Relaxed structures: Pnnm CaCl2(110) on R-3m BaGeF6(11-20)

3 cells of CaCl2(110) on 4 of BaGeF6(11-20), with [1-11] along [1-10-4]; the film is strained by +4.8% and +1.5% in the plane and −0.7% along its normal. The learned potential PET-MAD placed the film on the substrate, for up to three pairs of terminations. DFT then relaxed up to 6 Å on each side of the interface, with the rest of the substrate held and the rest of the film rigid, and the same atoms of each slab alone.

The interface (20 Ba, 30 Ca, 60 Cl, 120 F and 20 Ge atoms), relaxed in r2SCAN+rVV10:
250
Lattice="8.2629 6.157 0 -10.9857 6.157 0 0 0 53.76" pbc="T T F"
F -4.206 2.369 7.109
F 0.606 2.369 7.109
F -1.97 3.779 7.107
F 2.842 3.779 7.107
F -5.568 8.526 7.109
F -0.756 8.526 7.109
F -3.331 9.936 7.107
F 1.481 9.936 7.107
F -2.259 1.449 8.32
Ge -3.086 3.074 8.293
Ge 1.726 3.074 8.293
F -3.91 4.699 8.323
F 0.902 4.699 8.323
F 5.714 4.699 8.323
F -8.432 7.606 8.32
F -3.62 7.606 8.32
F 1.192 7.606 8.32
Ge -4.447 9.231 8.293
Ge 0.365 9.231 8.293
F -0.46 10.856 8.323
Ba -6.171 6.154 8.459
Ba -1.359 6.154 8.459
Ba 3.453 6.154 8.459
Ba -2.721 12.311 8.459
F -4.194 2.46 9.604
F 0.618 2.46 9.604
F -1.975 3.693 9.601
F 2.837 3.693 9.601
F -5.555 8.617 9.604
F -0.743 8.617 9.604
F -3.336 9.85 9.601
F 1.476 9.85 9.601
F -9.729 5.569 10.809
F -4.917 5.569 10.809
F -0.105 5.569 10.809
F 4.707 5.569 10.809
F -7.429 6.743 10.808
F -2.617 6.743 10.808
F 2.195 6.743 10.808
F 7.007 6.743 10.808
Ba -0.681 3.077 11.999
Ba 4.131 3.077 11.999
Ba -2.043 9.234 11.999
Ba 2.769 9.234 11.999
F 1.678 1.641 12.054
F -7.849 4.512 12.056
F -3.037 4.512 12.056
F 1.775 4.512 12.056
Ge -8.579 6.155 12.069
Ge -3.767 6.155 12.069
Ge 1.046 6.155 12.069
Ge 5.858 6.155 12.069
F -4.496 7.798 12.054
F 0.316 7.798 12.054
F 5.128 7.798 12.054
F -4.398 10.669 12.056
F -9.739 5.57 13.31
F -4.927 5.57 13.31
F -0.114 5.57 13.31
F 4.698 5.57 13.31
F -7.421 6.744 13.31
F -2.609 6.744 13.31
F 2.204 6.744 13.31
F 7.016 6.744 13.31
F -4.246 2.491 14.438
F 0.566 2.491 14.438
F -1.928 3.666 14.438
F 2.884 3.666 14.438
F -5.607 8.648 14.438
F -0.795 8.648 14.438
F -3.289 9.823 14.438
F 1.523 9.823 14.438
Ba 0 0 15.691
F -2.351 1.429 15.691
Ge -3.087 3.079 15.691
Ge 1.725 3.078 15.691
F -3.822 4.728 15.691
F 0.99 4.728 15.691
F 5.802 4.728 15.691
Ba -6.174 6.157 15.691
Ba -1.361 6.157 15.691
Ba 3.451 6.157 15.691
F -8.525 7.587 15.691
F -3.713 7.587 15.691
F 1.099 7.587 15.691
Ge -4.448 9.236 15.691
Ge 0.364 9.236 15.691
F -0.372 10.884 15.691
F -4.246 2.491 16.945
F 0.566 2.491 16.945
F -1.928 3.666 16.945
F 2.884 3.666 16.945
F -5.607 8.648 16.945
F -0.795 8.648 16.945
F -3.289 9.823 16.945
F 1.523 9.823 16.945
F -9.739 5.57 18.073
F -4.927 5.57 18.073
F -0.114 5.57 18.073
F 4.698 5.57 18.073
F -7.421 6.744 18.073
F -2.609 6.744 18.073
F 2.204 6.744 18.073
F 7.016 6.744 18.073
F 1.686 1.666 19.29
Ba 4.123 3.09 19.33
F -7.865 4.527 19.336
F -3.029 4.521 19.329
F 1.763 4.522 19.337
Ge -8.59 6.172 19.313
Ge -3.769 6.161 19.318
Ge 1.035 6.167 19.319
Ge 5.855 6.159 19.329
F -4.513 7.798 19.318
F 0.314 7.813 19.298
F 5.121 7.806 19.338
Ba 2.796 9.217 19.311
Ba -0.679 3.078 19.37
Ba -2.035 9.243 19.351
F -4.395 10.671 19.354
F -9.778 5.628 20.548
F -4.912 5.562 20.588
F -0.143 5.597 20.559
F 4.681 5.577 20.568
F 2.185 6.748 20.576
F 6.987 6.742 20.597
F -7.428 6.753 20.567
F -2.639 6.759 20.584
F 1.544 9.697 21.558
F 0.607 2.399 21.692
F 2.88 3.621 21.686
F -0.767 8.503 21.714
F -2.029 3.669 21.806
F -5.541 8.626 21.753
F -3.218 9.829 21.873
F -4.245 2.404 22.011
F -0.353 10.805 22.669
F 0.931 4.663 22.848
F 5.766 4.726 22.944
Ba -6.215 6.15 22.886
Ge 0.423 9.198 22.879
Ge 1.726 3.045 22.967
Ba -1.374 6.114 22.964
Ba 3.411 6.078 22.982
Ba -10.907 6.152 23.022
F -8.45 7.569 22.971
F 1.158 7.564 22.986
Ge -4.455 9.254 23.043
F -2.217 1.436 23.134
F -3.684 7.625 23.092
Ge -3.037 3.045 23.18
F -3.915 4.64 23.226
F -6.671 3.745 24.017
F 0.606 2.405 24.185
F 2.826 3.713 24.178
F -0.724 8.699 24.214
F -1.864 3.759 24.303
F -5.623 8.664 24.286
F -3.49 9.934 24.423
F -4.016 2.347 24.557
Cl -8.817 5.351 25.436
Cl 0.291 6.114 25.571
Cl 4.524 5.465 25.959
Cl -3.341 7.307 26.252
Ca -4.936 9.47 26.518
Ca -0.758 8.695 26.591
Cl -0.912 1.654 26.721
Ca 4.586 7.94 26.841
Cl -6.9 7.655 26.942
Cl 2.06 8.993 26.907
Cl -3.034 4.29 27.314
Ca -0.388 4.396 27.446
Ca -5.55 5.409 27.418
Ca -9.573 6.665 27.575
Cl -2.724 10.411 27.739
Cl -0.233 6.827 28.747
Cl 1.507 3.005 28.79
Cl -7.958 4.953 28.911
Cl 4.584 7.808 29.648
Cl -5.568 9.866 29.662
Cl -4.514 5.847 29.799
Cl -0.256 0.304 31.227
Cl -1.164 4.409 31.227
Cl -2.072 8.514 31.227
Ca 1.086 2.759 31.442
Ca -3.952 3.783 31.442
Ca 5.218 5.835 31.442
Ca 0.178 6.864 31.442
Ca -4.86 7.887 31.442
Ca -0.729 10.968 31.442
Cl 2.429 5.214 31.658
Cl -7.649 7.266 31.658
Cl 1.521 9.318 31.658
Cl -4.218 5.872 33.193
Cl 4.952 7.924 33.193
Cl -5.126 9.977 33.193
Cl 0.703 2.675 34.139
Cl -0.205 6.78 34.139
Cl -1.113 10.884 34.139
Cl -5.943 3.339 35.676
Cl 3.228 5.392 35.676
Cl -6.85 7.444 35.676
Ca 0.439 4.765 35.891
Ca -4.601 5.794 35.891
Ca -9.639 6.818 35.891
Ca 4.57 7.847 35.891
Ca -0.468 8.87 35.891
Ca -5.508 9.899 35.891
Cl -2.35 4.144 36.107
Cl 6.82 6.197 36.107
Cl -3.258 8.249 36.107
Cl 1.081 2.75 37.642
Cl 0.173 6.855 37.642
Cl -0.734 10.96 37.642
Cl -4.984 5.71 38.588
Cl 4.187 7.762 38.588
Cl -5.892 9.815 38.588
Cl -1.551 4.322 40.124
Cl 7.619 6.375 40.124
Cl -2.459 8.427 40.124
Ca 0.699 2.672 40.34
Ca -4.339 3.696 40.339
Ca 4.831 5.748 40.339
Ca -0.209 6.777 40.34
Ca -5.247 7.801 40.339
Ca -1.117 10.882 40.34
Cl 2.041 5.127 40.555
Cl -8.037 7.179 40.555
Cl 1.134 9.232 40.555
Cl -4.573 5.796 42.085
Cl 4.597 7.849 42.085
Cl -5.481 9.901 42.085
Cl 0.399 2.6 43.047
Cl -0.509 6.704 43.047
Cl -1.417 10.809 43.047
Cl 3.023 5.344 44.721
Ca -4.87 5.73 44.732
Cl -7.055 7.396 44.721
Ca 4.301 7.782 44.732
Cl 2.115 9.448 44.721
Ca -5.777 9.835 44.732
Ca 0.157 4.698 44.9
Ca -9.921 6.75 44.9
Ca -0.75 8.802 44.9
Cl -2.718 4.053 45.106
Cl 6.453 6.105 45.106
Cl -3.625 8.157 45.106
Cl 0.778 2.681 46.524
Cl -0.129 6.785 46.524
Cl -1.037 10.89 46.524

The strained slab of Pnnm CaCl2(110) alone (30 Ca and 60 Cl atoms), relaxed in r2SCAN+rVV10:
90
Lattice="8.2629 6.157 0 -10.9857 6.157 0 0 0 34.56" pbc="T T F"
Cl 0.79 2.491 6.648
Cl -0.144 6.593 6.647
Cl -1.039 10.703 6.645
Cl 3.367 5.236 8.065
Cl -6.71 7.283 8.076
Cl 2.46 9.34 8.078
Ca 0.486 4.582 8.271
Ca -9.599 6.631 8.274
Ca -0.423 8.687 8.272
Cl -2.37 3.938 8.445
Ca -4.557 5.612 8.445
Cl 6.797 5.995 8.445
Ca 4.609 7.666 8.447
Ca -5.471 9.716 8.443
Cl -3.281 8.048 8.452
Cl 1.156 2.58 10.123
Cl 0.263 6.688 10.123
Cl -0.655 10.789 10.125
Cl -4.837 5.552 11.091
Cl 4.327 7.603 11.093
Cl -5.744 9.659 11.089
Cl -1.373 4.176 12.617
Cl 7.798 6.229 12.617
Cl -2.28 8.281 12.617
Ca 0.877 2.526 12.832
Ca -4.161 3.55 12.832
Ca 5.01 5.602 12.832
Ca -0.03 6.631 12.832
Ca -5.068 7.655 12.832
Ca -0.938 10.736 12.832
Cl 2.22 4.981 13.048
Cl -7.858 7.033 13.048
Cl 1.312 9.086 13.048
Cl -4.427 5.639 14.584
Cl 4.744 7.692 14.584
Cl -5.334 9.744 14.584
Cl 0.494 2.442 15.529
Cl -0.414 6.547 15.529
Cl -1.321 10.652 15.529
Cl 3.019 5.159 17.066
Cl -7.059 7.212 17.066
Cl 2.111 9.264 17.066
Ca 0.231 4.533 17.281
Ca -4.809 5.562 17.281
Ca -9.847 6.585 17.281
Ca 4.361 7.614 17.281
Ca -0.677 8.637 17.281
Ca -5.717 9.666 17.281
Cl -2.559 3.912 17.497
Cl 6.612 5.964 17.497
Cl -3.467 8.016 17.497
Cl 0.872 2.518 19.032
Cl -0.035 6.622 19.032
Cl -0.943 10.727 19.032
Cl -5.193 5.478 19.978
Cl 3.978 7.53 19.978
Cl -6.1 9.582 19.978
Cl -1.76 4.09 21.515
Cl 7.411 6.142 21.515
Cl -2.667 8.194 21.515
Ca 0.49 2.44 21.73
Ca -4.548 3.463 21.73
Ca 4.622 5.516 21.73
Ca -0.418 6.545 21.73
Ca -5.456 7.568 21.73
Ca -1.325 10.649 21.73
Cl 1.833 4.894 21.946
Cl -8.245 6.947 21.946
Cl 0.925 8.999 21.946
Cl -4.782 5.564 23.475
Cl 4.388 7.616 23.475
Cl -5.69 9.669 23.475
Cl 0.19 2.367 24.437
Cl -0.718 6.472 24.437
Cl -1.625 10.576 24.437
Cl 2.814 5.111 26.111
Ca -5.078 5.497 26.122
Cl -7.264 7.164 26.111
Ca 4.092 7.55 26.122
Cl 1.906 9.216 26.111
Ca -5.986 9.602 26.122
Ca -0.051 4.465 26.29
Ca -10.129 6.517 26.29
Ca -0.959 8.57 26.29
Cl -2.926 3.82 26.496
Cl 6.244 5.872 26.496
Cl -3.834 7.925 26.496
Cl 0.569 2.448 27.915
Cl -0.338 6.553 27.915
Cl -1.246 10.658 27.915
